Relaxed structures from a DFT study of interstitial H near the interface of pseudomorphic Si0.5Ge0.5 on Si(001)

They can include metastable forms and reference structures, such as a clean host or a free molecule. Learned potentials proposed many of the starting structures, and made any amorphous part.

A periodic cell (Ge120HSi360, net moment 1 μB), relaxed in HSE06:
481
Lattice="12.174 12.174 0 -12.174 12.174 0 0 0 33.1968" pbc="T T T"
Si -0.584 1.819 0.675
Ge -1.831 5.472 0.668
Ge 1.832 6.669 0.717
Si -6.711 7.969 0.688
Si 5.463 7.969 0.688
Ge -3.06 9.164 0.703
Ge 9.113 9.165 0.702
Ge 0.626 10.311 0.7
Si -7.908 11.573 0.725
Si 4.266 11.574 0.727
Ge -4.268 12.771 0.691
Ge 7.906 12.772 0.692
Si -0.584 13.993 0.675
Si -9.131 15.195 0.732
Si 3.043 15.196 0.733
Si -5.503 16.441 0.671
Si 6.671 16.442 0.672
Ge -1.831 17.646 0.667
Ge 1.832 18.844 0.716
Ge 0.627 22.485 0.7
Ge 0.023 0.021 2.111
Ge -1.18 3.628 2.099
Si 2.41 4.814 2.111
Ge -6.103 6.112 2.051
Ge 6.07 6.112 2.05
Ge -2.39 7.318 2.13
Si 1.225 8.496 2.123
Si -7.283 9.766 2.095
Si 4.89 9.765 2.095
Si -3.699 10.963 2.126
Si 8.475 10.963 2.126
Ge 0.022 12.195 2.111
Si -8.525 13.38 2.109
Si 3.649 13.382 2.111
Ge -4.929 14.627 2.108
Ge 7.245 14.628 2.109
Ge -1.18 15.802 2.098
Si 2.41 16.989 2.111
Ge -2.391 19.493 2.128
Si 1.226 20.67 2.124
Si 0.624 4.258 3.52
Ge 4.225 5.474 3.497
Ge -4.279 6.732 3.526
Si -0.539 7.879 3.518
Ge -9.119 9.152 3.507
Ge 3.053 9.151 3.506
Si -5.497 10.365 3.51
Si 6.677 10.365 3.509
Ge -1.861 11.558 3.508
Ge 10.313 11.557 3.508
Si -10.313 12.789 3.513
Si 1.86 12.79 3.512
Si -6.736 13.962 3.514
Si 5.438 13.965 3.517
Ge -3.051 15.217 3.521
Ge 9.122 15.217 3.522
Si 0.623 16.432 3.518
Ge 4.226 17.65 3.498
Ge -4.28 18.905 3.525
Si -0.541 20.055 3.515
Ge 1.218 2.427 4.941
Si 0.02 6.064 4.885
Si 3.641 7.305 4.896
Si -4.894 8.567 4.893
Si 7.279 8.565 4.892
Ge -1.185 9.701 4.904
Si -9.71 11.007 4.902
Si 2.461 11.006 4.9
Si -6.099 12.172 4.897
Si 6.074 12.172 4.896
Ge 1.217 14.602 4.941
Ge -7.32 15.788 4.937
Ge 4.855 15.793 4.941
Si 0.017 18.24 4.88
Si 3.643 19.481 4.897
Ge -1.185 21.874 4.904
Ge -3.683 4.874 4.964
Ge -2.456 13.387 4.992
Ge 9.717 13.386 4.991
Ge -3.684 17.047 4.963
Ge -1.783 5.478 6.345
Ge 1.839 6.66 6.31
Ge -6.705 7.905 6.287
Ge 5.467 7.902 6.285
Ge -3.058 9.091 6.32
Ge 0.64 10.423 6.332
Si -7.912 11.599 6.275
Si 4.258 11.598 6.27
Si -4.334 12.791 6.327
Si 7.839 12.791 6.325
Si -5.498 16.385 6.346
Ge -1.784 17.651 6.343
Ge 1.834 18.838 6.303
Ge -3.059 21.263 6.319
Ge 0.641 22.598 6.332
Si -0.604 1.815 6.373
Si 3.03 3.055 6.363
Si -0.604 13.99 6.375
Si 3.028 15.232 6.362
Si 6.678 16.393 6.352
Si -1.188 3.625 7.722
Si 2.457 4.848 7.744
Ge 1.196 8.524 7.734
Ge -7.328 9.78 7.698
Ge 4.842 9.777 7.692
Ge -3.63 10.989 7.721
Ge 8.543 10.988 7.718
Ge -8.522 13.39 7.743
Ge 3.647 13.389 7.738
Si -4.921 14.587 7.714
Si 7.252 14.588 7.712
Si -1.188 15.8 7.722
Si 2.449 17.029 7.736
Ge -6.104 18.215 7.741
Ge 1.197 20.699 7.732
Si 0.002 0.042 7.783
Si -2.461 7.279 7.754
Si 0.001 12.215 7.784
Ge 6.075 18.226 7.75
Si -2.461 19.451 7.753
Si 4.237 5.438 9.148
Si -4.258 6.694 9.12
Ge 6.689 10.367 9.141
Si -1.798 11.548 9.139
Si 10.375 11.547 9.135
Si -6.696 14.041 9.146
Si 5.472 14.041 9.137
Ge -3.052 15.187 9.073
Ge 9.12 15.19 9.07
Si 4.226 17.624 9.136
Si -4.264 18.852 9.105
Ge 0.623 4.237 9.154
Ge -0.655 7.903 9.18
Ge -9.145 9.155 9.178
Ge 3.027 9.152 9.177
Ge -5.48 10.371 9.15
Si -10.361 12.797 9.159
Si 1.812 12.795 9.159
Ge 0.622 16.413 9.155
Ge -0.653 20.076 9.177
Ge -3.669 4.869 10.511
Ge 7.292 8.477 10.535
Si -9.779 11.002 10.533
Si 2.395 11 10.532
Ge -2.443 13.355 10.548
Ge 9.726 13.354 10.541
Si -7.347 15.814 10.536
Si 4.802 15.821 10.509
Ge -3.664 17.042 10.513
Si -1.269 21.926 10.546
Si 1.263 2.417 10.571
Si 0.029 6.074 10.559
Ge 3.65 7.259 10.577
Ge -4.865 8.498 10.563
Si -1.266 9.753 10.551
Ge -6.072 12.24 10.577
Ge 6.098 12.238 10.565
Si 1.258 14.59 10.569
Si 0.031 18.252 10.56
Ge 3.655 19.439 10.579
Ge -1.81 5.491 11.943
Si 9.1 9.158 11.919
Ge 0.579 10.365 11.934
Ge 4.207 11.606 11.948
Ge 6.629 16.405 11.918
Ge -1.806 17.666 11.944
Ge 0.577 22.54 11.932
Ge -0.579 1.805 11.96
Si 3.047 3.049 11.961
Si 1.813 6.631 11.967
Si -6.686 7.883 11.968
Si 5.482 7.877 11.962
Si -3.054 9.185 11.958
Ge -7.967 11.607 11.952
Si -4.242 12.793 12.01
Si 7.924 12.792 11.999
Ge -0.577 13.979 11.968
Si 3.041 15.226 11.953
Ge -5.512 16.393 11.953
Si 1.816 18.811 11.966
Ge 1.209 8.481 13.335
Ge -7.29 9.729 13.338
Ge 4.874 9.722 13.332
Si 8.526 10.944 13.309
Si 3.634 13.437 13.348
Si 7.287 14.61 13.334
Ge 1.214 20.662 13.338
Ge -1.21 3.651 13.406
Si 2.431 4.846 13.367
Ge 6.054 6.076 13.41
Ge -2.487 7.34 13.364
Si -3.617 10.982 13.356
Si -0.024 12.152 13.385
Si 12.153 12.16 13.381
Si -8.532 13.436 13.357
Si -4.842 14.597 13.378
Ge -1.217 15.828 13.409
Si 2.431 17.023 13.361
Ge 6.052 18.247 13.409
Ge -2.488 19.519 13.358
Si 10.33 11.485 14.682
Ge 1.817 12.791 14.742
Si 9.038 15.291 14.702
Si 0.635 4.278 14.769
Si 4.213 5.451 14.798
Si -4.27 6.66 14.791
Ge -0.639 7.948 14.805
Ge 3.053 9.071 14.791
Ge -5.441 10.379 14.771
Ge 6.721 10.373 14.763
Si -1.823 11.557 14.759
Ge -10.352 12.787 14.751
Ge -6.692 14.007 14.78
Ge 5.467 14.007 14.771
Si -3.075 15.238 14.78
Si 0.636 16.451 14.761
Si 4.208 17.626 14.793
Si -4.268 18.837 14.789
Ge -0.637 20.128 14.802
Ge 3.062 21.249 14.793
Ge 9.322 13.263 15.848
Ge 1.3 2.494 16.194
Si -3.661 4.865 16.176
Ge 0.015 6.075 16.2
Si 3.655 7.249 16.199
Ge -4.862 8.491 16.194
Ge 7.311 8.493 16.189
Si -1.243 9.785 16.191
Ge 2.412 10.941 16.198
Ge -9.725 10.95 16.207
Si -6.088 12.179 16.199
Si 6.03 12.162 16.187
Ge -2.45 13.393 16.162
Ge 1.219 14.643 16.194
Si 4.858 15.846 16.175
Si -7.275 15.858 16.182
Si -3.645 17.044 16.167
Ge 0.015 18.25 16.194
Si 3.655 19.423 16.199
Si -1.235 21.966 16.196
H -1.521 1.522 16.886
Si 6.685 16.445 17.535
Si -5.458 16.453 17.543
Si -1.847 5.457 17.563
Si 1.853 6.7 17.593
Si -6.721 7.891 17.57
Si 5.455 7.892 17.57
Si -3.024 9.139 17.576
Si 0.562 10.35 17.576
Si -7.878 11.571 17.585
Si 4.249 11.557 17.576
Si 7.804 12.749 17.579
Si -4.284 12.776 17.57
Si -0.62 14.008 17.579
Si -9.044 15.248 17.59
Si 3.077 15.232 17.575
Si -1.845 17.635 17.562
Si 1.85 18.875 17.588
Si -3.023 21.314 17.57
Si 0.585 22.535 17.574
Si -0.326 1.931 17.815
Si 2.459 4.877 18.949
Si -2.422 7.3 18.921
Si 1.214 8.53 18.929
Si -7.301 9.73 18.928
Si 4.868 9.731 18.924
Si -3.656 10.957 18.93
Si 8.527 10.956 18.926
Si -0.006 12.184 18.933
Si -8.494 13.397 18.939
Si 3.662 13.396 18.927
Si -4.868 14.619 18.915
Si 7.302 14.626 18.909
Si -1.228 15.827 18.935
Si 2.448 17.045 18.94
Si -6.077 18.259 18.929
Si 6.091 18.255 18.927
Si -2.422 19.477 18.918
Si 1.215 20.706 18.927
Si -1.203 3.714 19.006
Si -12.118 12.15 19.005
Si 0.638 4.294 20.329
Si 4.279 5.484 20.305
Si -4.254 6.697 20.28
Si -0.601 7.906 20.292
Si -9.13 9.139 20.29
Si 3.042 9.14 20.288
Si -5.476 10.338 20.29
Si 6.699 10.343 20.284
Si -1.831 11.572 20.291
Si 10.346 11.576 20.295
Si -10.299 12.779 20.329
Si 1.83 12.789 20.283
Si -6.677 14.008 20.297
Si 5.487 14.006 20.286
Si -3.05 15.219 20.29
Si 9.123 15.214 20.293
Si 0.61 16.436 20.284
Si 4.271 17.651 20.297
Si -4.251 18.877 20.281
Si -0.603 20.083 20.287
Si -3.649 4.874 21.646
Si -4.863 8.517 21.649
Si 7.313 8.524 21.647
Si -1.216 9.74 21.642
Si 2.437 10.965 21.646
Si -6.076 12.172 21.648
Si 6.094 12.175 21.639
Si 1.218 14.612 21.644
Si -3.65 17.05 21.645
Si 0.007 18.26 21.648
Si 3.657 19.483 21.645
Si -1.214 21.914 21.643
Si 1.228 2.44 21.659
Si 0.021 6.11 21.681
Si 3.66 7.316 21.651
Si -9.709 10.951 21.678
Si -2.437 13.395 21.652
Si 9.739 13.395 21.656
Si -7.295 15.829 21.659
Si 4.877 15.826 21.653
Si -0.603 1.83 23.01
Si -1.82 5.48 23.009
Si 1.845 6.715 23.028
Si -6.69 7.913 23.006
Si 5.486 7.92 23.007
Si -3.037 9.129 23.007
Si 0.61 10.353 23.003
Si -7.888 11.564 23.025
Si 4.266 11.571 23.001
Si -4.256 12.78 23.012
Si 7.914 12.781 23.009
Si -0.607 14.004 23.005
Si -9.122 15.223 23.017
Si 3.045 15.219 23.004
Si -5.47 16.44 23.013
Si 6.703 16.438 23.01
Si -1.822 17.654 23.004
Si 1.832 18.872 23.005
Si -3.036 21.306 23.007
Si 0.613 22.525 23.006
Si 0.002 0.002 24.366
Si -1.213 3.655 24.369
Si 2.443 4.876 24.373
Si -6.083 6.088 24.367
Si 6.091 6.092 24.368
Si -2.43 7.305 24.368
Si 1.224 8.538 24.375
Si -7.289 9.735 24.374
Si 4.875 9.746 24.362
Si -3.647 10.954 24.368
Si 8.526 10.957 24.367
Si 0.001 12.178 24.364
Si -8.513 13.394 24.37
Si 3.656 13.395 24.362
Si -4.863 14.61 24.367
Si 7.31 14.609 24.366
Si -1.214 15.829 24.365
Si 2.439 17.045 24.363
Si -2.43 19.479 24.365
Si 1.219 20.698 24.363
Si -3.038 3.042 25.726
Si 0.613 4.268 25.726
Si 4.268 5.481 25.729
Si -4.256 6.695 25.727
Si -0.605 7.918 25.727
Si -9.126 9.132 25.72
Si 3.051 9.142 25.726
Si -5.468 10.343 25.731
Si 6.699 10.349 25.724
Si -1.823 11.566 25.726
Si 10.35 11.567 25.726
Si -10.344 12.788 25.722
Si 1.829 12.788 25.72
Si -6.689 14.003 25.726
Si 5.481 14.002 25.721
Si -3.038 15.217 25.726
Si 0.612 16.441 25.723
Si 4.264 17.651 25.723
Si -4.255 18.87 25.726
Si -0.605 20.09 25.726
Si 1.222 2.441 27.081
Si -3.649 4.866 27.085
Si 0.002 6.092 27.087
Si 3.653 7.309 27.079
Si -4.864 8.518 27.088
Si 7.306 8.522 27.082
Si -1.216 9.742 27.087
Si -9.736 10.96 27.076
Si 2.44 10.967 27.08
Si -6.083 12.173 27.081
Si 6.089 12.176 27.079
Si -2.431 13.392 27.087
Si 9.743 13.392 27.087
Si 1.221 14.615 27.079
Si -7.297 15.827 27.085
Si 4.874 15.825 27.081
Si -3.649 17.041 27.084
Si 0.002 18.265 27.085
Si 3.651 19.478 27.077
Si -1.217 21.915 27.085
Si -0.601 1.829 28.442
Si 3.049 3.048 28.441
Si -1.824 5.478 28.444
Si 1.829 6.703 28.443
Si -6.697 7.906 28.434
Si 5.478 7.909 28.436
Si -3.043 9.132 28.447
Si 9.128 9.134 28.444
Si 0.616 10.355 28.437
Si -7.912 11.567 28.436
Si 4.263 11.571 28.439
Si -4.262 12.783 28.441
Si 7.911 12.784 28.44
Si -0.601 14.002 28.441
Si 3.047 15.222 28.439
Si -5.473 16.431 28.446
Si 6.698 16.43 28.444
Si -1.824 17.652 28.443
Si 1.829 18.875 28.442
Si 0.615 22.528 28.436
Si -1.212 3.651 29.802
Si 2.442 4.876 29.799
Si 6.082 6.083 29.798
Si -2.441 7.302 29.801
Si 1.22 8.534 29.798
Si -7.305 9.734 29.785
Si 4.869 9.737 29.786
Si -3.654 10.961 29.803
Si 8.519 10.962 29.802
Si -12.16 12.178 29.799
Si 0.014 12.179 29.799
Si -8.522 13.392 29.796
Si 3.653 13.395 29.798
Si -4.873 14.602 29.807
Si 7.3 14.602 29.807
Si -1.212 15.825 29.802
Si 2.442 17.049 29.799
Si 6.081 18.255 29.797
Si -2.443 19.477 29.799
Si 1.22 20.706 29.796
Si -0.611 7.919 31.145
Si -5.49 10.348 31.15
Si -1.817 11.574 31.147
Si 10.357 11.575 31.146
Si -0.612 20.093 31.143
Si 0.622 4.255 31.155
Si 4.262 5.48 31.17
Si -4.275 6.695 31.157
Si -9.123 9.134 31.155
Si 3.051 9.135 31.156
Si 6.684 10.35 31.15
Si -10.335 12.78 31.169
Si 1.839 12.781 31.17
Si -6.708 14.002 31.165
Si 5.466 14.004 31.167
Si -3.041 15.211 31.156
Si 9.133 15.211 31.156
Si 0.622 16.428 31.155
Si 4.261 17.654 31.17
Si -4.275 18.87 31.157
Si 1.238 2.434 32.53
Si -3.69 4.854 32.501
Si 0.007 6.091 32.483
Si 3.669 7.32 32.519
Si -4.897 8.523 32.509
Si 7.276 8.524 32.509
Si -1.219 9.747 32.494
Si -9.7 10.957 32.525
Si 2.475 10.958 32.526
Si -6.12 12.164 32.511
Si 6.054 12.165 32.512
Si -2.406 13.395 32.516
Si 9.768 13.395 32.516
Si 1.238 14.609 32.53
Si -7.329 15.821 32.535
Si 4.845 15.822 32.537
Si -3.69 17.028 32.501
Si 0.006 18.265 32.482
Si 3.669 19.493 32.519
Si -1.219 21.921 32.493
